Relaxed structures: P-3m1 Nd2O2S(0001) on Cmcm Ta3N5(001)

6 cells of Nd2O2S(0001) on 4 of Ta3N5(001), with [11-20] along [100]; the film is strained by −0.4% and −2.1% in the plane and +1.3% along its normal. The learned potential PET-MAD placed the film on the substrate, for up to three pairs of terminations. DFT then relaxed up to 6 Å on each side of the interface, with the rest of the substrate held and the rest of the film rigid, and the same atoms of each slab alone.

The interface (100 N, 36 Nd, 36 O, 18 S and 60 Ta atoms), relaxed in r2SCAN+rVV10:
250
Lattice="3.874 0 0 0 20.4808 0 0 0 60.48" pbc="T T F"
N 1.934 2.02 7.433
N 3.871 7.14 7.433
N 1.934 12.26 7.433
N 3.871 17.38 7.433
Ta 3.871 1.461 7.699
Ta 1.934 6.581 7.699
Ta 3.871 11.702 7.699
Ta 1.934 16.822 7.699
N 1.935 4.817 8.156
N 3.872 9.937 8.156
N 1.935 15.057 8.156
N 3.872 20.177 8.156
Ta 1.936 3.241 9.259
Ta 3.873 8.361 9.259
Ta 1.936 13.481 9.259
Ta 3.873 18.601 9.259
N 3.873 2.507 9.368
N 1.936 7.627 9.368
N 3.873 12.748 9.368
N 1.936 17.868 9.368
N 1.939 4.658 10.766
N 0.002 9.778 10.766
N 1.939 14.898 10.766
N 0.002 20.018 10.766
N 1.937 1.987 11.17
N 3.873 7.107 11.17
N 1.937 12.227 11.17
N 3.873 17.347 11.17
Ta 0.002 1.381 11.368
Ta 1.94 6.501 11.368
Ta 0.002 11.621 11.368
Ta 1.94 16.741 11.368
Ta 1.937 3.752 12.58
Ta 0 8.872 12.58
Ta 1.937 13.992 12.58
Ta 0 19.112 12.58
N 0 3.158 12.72
N 1.937 8.278 12.72
N 0 13.398 12.72
N 1.937 18.518 12.72
N 0 0.482 13.188
N 1.937 5.602 13.188
N 0 10.722 13.188
N 1.937 15.842 13.188
Ta 0 2.016 14.532
N 1.937 2.694 14.532
Ta 1.937 7.136 14.532
N 0 7.814 14.532
Ta 0 12.257 14.532
N 1.937 12.934 14.532
Ta 1.937 17.377 14.532
N 0 18.054 14.532
N 0 0.482 15.876
N 1.937 5.602 15.876
N 0 10.722 15.876
N 1.937 15.842 15.876
N 0 3.158 16.343
N 1.937 8.278 16.343
N 0 13.398 16.343
N 1.937 18.518 16.343
Ta 1.937 3.752 16.483
Ta 0 8.872 16.483
Ta 1.937 13.992 16.483
Ta 0 19.112 16.483
Ta 0 1.369 17.716
Ta 1.937 6.489 17.716
Ta 0 11.609 17.716
Ta 1.937 16.729 17.716
N 1.937 1.963 17.856
N 0 7.083 17.856
N 1.937 12.203 17.856
N 0 17.323 17.856
N 1.937 4.639 18.324
N 0 9.759 18.324
N 1.937 14.879 18.324
N 0 19.999 18.324
N 0 2.426 19.668
Ta 1.937 3.104 19.668
N 1.937 7.547 19.668
Ta 0 8.224 19.668
N 0 12.667 19.668
Ta 1.937 13.344 19.668
N 1.937 17.787 19.668
Ta 0 18.464 19.668
N 1.937 4.639 21.012
N 0 9.759 21.012
N 1.937 14.879 21.012
N 0 19.999 21.012
N 1.937 1.963 21.479
N 0 7.083 21.479
N 1.937 12.203 21.479
N 0 17.323 21.479
Ta 0 1.369 21.619
Ta 1.937 6.489 21.619
Ta 0 11.609 21.619
Ta 1.937 16.729 21.619
Ta 1.937 3.752 22.852
Ta 0 8.872 22.852
Ta 1.937 13.992 22.852
Ta 0 19.112 22.852
N 0 3.158 22.992
N 1.937 8.278 22.992
N 0 13.398 22.992
N 1.937 18.518 22.992
N 0 0.482 23.46
N 1.937 5.602 23.46
N 0 10.722 23.46
N 1.937 15.842 23.46
Ta 0 2.016 24.804
N 1.937 2.694 24.804
Ta 1.937 7.136 24.804
N 0 7.814 24.804
Ta 0 12.257 24.804
N 1.937 12.934 24.804
Ta 1.937 17.377 24.804
N 0 18.054 24.804
N 0 0.482 26.148
N 1.937 5.602 26.148
N 0 10.722 26.148
N 1.937 15.842 26.148
N 0 3.158 26.615
N 1.937 8.278 26.615
N 0 13.398 26.615
N 1.937 18.518 26.615
Ta 1.937 3.752 26.755
Ta 0 8.872 26.755
Ta 1.937 13.992 26.755
Ta 0 19.112 26.755
Ta 0.044 1.42 27.978
Ta 1.91 6.478 27.955
Ta 3.83 11.66 27.978
Ta 1.965 16.718 27.955
N 3.833 7.079 28.106
N 0.041 17.319 28.106
N 1.993 1.985 28.157
N 1.881 12.225 28.157
N 2.002 4.647 28.605
N 3.827 9.785 28.595
N 1.872 14.887 28.605
N 0.048 20.025 28.595
N 1.83 7.601 29.863
Ta 3.765 8.286 29.917
N 2.045 17.841 29.863
Ta 0.11 18.526 29.917
N 0.134 2.471 29.979
N 3.741 12.711 29.979
Ta 2.032 3.231 30.119
Ta 1.843 13.47 30.119
N 1.742 4.65 31.409
N 3.708 9.647 31.365
N 2.133 14.89 31.408
N 0.166 19.887 31.365
Ta 1.8 6.502 31.573
N 3.719 7.003 31.646
Ta 2.075 16.741 31.573
N 0.156 17.243 31.646
Ta 0.217 1.236 31.663
Ta 3.658 11.476 31.664
N 2.172 1.847 31.816
N 1.703 12.087 31.816
O 1.656 7.252 33.488
O 2.219 17.493 33.487
O 0.446 0.838 33.633
O 3.432 11.079 33.634
Nd 3.549 8.62 33.685
Nd 0.326 18.861 33.683
O 2.908 4.003 34.046
O 0.972 14.245 34.046
Nd 2.447 1.846 34.46
Nd 0.973 5.089 34.508
Nd 1.43 12.087 34.459
Nd 2.906 15.33 34.508
S 1.18 9.656 36.06
S 2.702 19.897 36.062
S 2.964 6.35 36.286
S 0.916 16.59 36.288
S 0.811 2.89 36.398
S 3.068 13.13 36.397
Nd 0.953 0.605 38.184
Nd 2.884 4.056 38.233
Nd 0.985 7.453 38.169
Nd 2.927 10.845 38.185
Nd 0.996 14.297 38.233
Nd 2.895 17.694 38.169
O 2.909 1.774 38.833
O 0.972 5.188 38.833
O 2.909 8.601 38.833
O 0.972 12.015 38.833
O 2.909 15.428 38.833
O 0.972 18.841 38.833
O 0.969 0.613 40.594
O 2.906 4.026 40.594
O 0.969 7.439 40.594
O 2.906 10.853 40.594
O 0.969 14.266 40.594
O 2.906 17.68 40.594
Nd 2.908 1.764 41.227
Nd 0.971 5.177 41.227
Nd 2.908 8.59 41.227
Nd 0.971 12.004 41.227
Nd 2.908 15.417 41.227
Nd 0.971 18.831 41.227
S 0.971 2.9 43.16
S 2.908 6.314 43.16
S 0.971 9.727 43.16
S 2.908 13.141 43.16
S 0.971 16.554 43.16
S 2.908 19.968 43.16
Nd 0.972 0.624 45.094
Nd 2.909 4.037 45.094
Nd 0.972 7.451 45.094
Nd 2.909 10.864 45.094
Nd 0.972 14.278 45.094
Nd 2.909 17.691 45.094
O 2.909 1.774 45.729
O 0.972 5.188 45.729
O 2.909 8.601 45.729
O 0.972 12.015 45.729
O 2.909 15.428 45.729
O 0.972 18.841 45.729
O 0.969 0.613 47.49
O 2.906 4.026 47.49
O 0.969 7.439 47.49
O 2.906 10.853 47.49
O 0.969 14.266 47.49
O 2.906 17.68 47.49
Nd 2.902 1.768 48.179
Nd 0.965 5.181 48.179
Nd 2.902 8.595 48.179
Nd 0.965 12.008 48.179
Nd 2.902 15.422 48.179
Nd 0.965 18.835 48.179
S 0.969 2.904 50.173
S 2.906 6.317 50.173
S 0.969 9.731 50.173
S 2.906 13.144 50.173
S 0.969 16.558 50.173
S 2.906 19.971 50.173
Nd 0.969 0.632 52.181
Nd 2.906 4.046 52.181
Nd 0.969 7.459 52.181
Nd 2.906 10.873 52.181
Nd 0.969 14.286 52.181
Nd 2.906 17.7 52.181
O 2.908 1.78 52.804
O 0.971 5.193 52.804
O 2.908 8.607 52.804
O 0.971 12.02 52.804
O 2.908 15.434 52.804
O 0.971 18.847 52.804

The strained slab of P-3m1 Nd2O2S(0001) alone (36 Nd, 36 O and 18 S atoms), relaxed in r2SCAN+rVV10:
90
Lattice="3.874 0 0 0 20.4808 0 0 0 33.6" pbc="T T F"
O 0.976 0.607 7.353
O 2.913 4.02 7.353
O 0.975 7.434 7.353
O 2.913 10.847 7.353
O 0.975 14.261 7.353
O 2.913 17.674 7.353
Nd 2.913 1.753 7.971
Nd 0.976 5.166 7.971
Nd 2.913 8.579 7.971
Nd 0.975 11.993 7.971
Nd 2.913 15.406 7.971
Nd 0.976 18.82 7.971
S 0.975 2.891 9.907
S 2.912 6.305 9.907
S 0.975 9.718 9.907
S 2.912 13.132 9.907
S 0.975 16.545 9.907
S 2.912 19.959 9.907
Nd 0.975 0.617 11.838
Nd 2.912 4.031 11.838
Nd 0.975 7.444 11.838
Nd 2.912 10.858 11.838
Nd 0.975 14.271 11.838
Nd 2.912 17.685 11.838
O 2.913 1.768 12.473
O 0.976 5.181 12.473
O 2.913 8.595 12.473
O 0.976 12.008 12.473
O 2.913 15.422 12.473
O 0.976 18.835 12.473
O 0.973 0.606 14.234
O 2.91 4.02 14.234
O 0.973 7.433 14.234
O 2.91 10.847 14.234
O 0.973 14.26 14.234
O 2.91 17.673 14.234
Nd 2.912 1.757 14.867
Nd 0.975 5.17 14.867
Nd 2.912 8.584 14.867
Nd 0.975 11.997 14.867
Nd 2.912 15.411 14.867
Nd 0.975 18.824 14.867
S 0.975 2.894 16.8
S 2.912 6.307 16.8
S 0.975 9.721 16.8
S 2.912 13.134 16.8
S 0.975 16.548 16.8
S 2.912 19.961 16.8
Nd 0.975 0.618 18.734
Nd 2.912 4.031 18.734
Nd 0.975 7.444 18.734
Nd 2.912 10.858 18.734
Nd 0.975 14.271 18.734
Nd 2.912 17.685 18.734
O 2.913 1.768 19.369
O 0.976 5.181 19.369
O 2.913 8.595 19.369
O 0.976 12.008 19.369
O 2.913 15.422 19.369
O 0.976 18.835 19.369
O 0.973 0.606 21.13
O 2.91 4.02 21.13
O 0.973 7.433 21.13
O 2.91 10.847 21.13
O 0.973 14.26 21.13
O 2.91 17.673 21.13
Nd 2.905 1.761 21.82
Nd 0.969 5.175 21.82
Nd 2.905 8.588 21.82
Nd 0.969 12.002 21.82
Nd 2.905 15.415 21.82
Nd 0.969 18.829 21.82
S 0.973 2.897 23.814
S 2.91 6.311 23.814
S 0.973 9.724 23.814
S 2.91 13.138 23.814
S 0.973 16.551 23.814
S 2.91 19.965 23.814
Nd 0.973 0.626 25.821
Nd 2.91 4.04 25.821
Nd 0.973 7.453 25.821
Nd 2.91 10.867 25.821
Nd 0.973 14.28 25.821
Nd 2.91 17.693 25.821
O 2.912 1.774 26.444
O 0.975 5.187 26.444
O 2.912 8.6 26.444
O 0.975 12.014 26.444
O 2.912 15.427 26.444
O 0.975 18.841 26.444
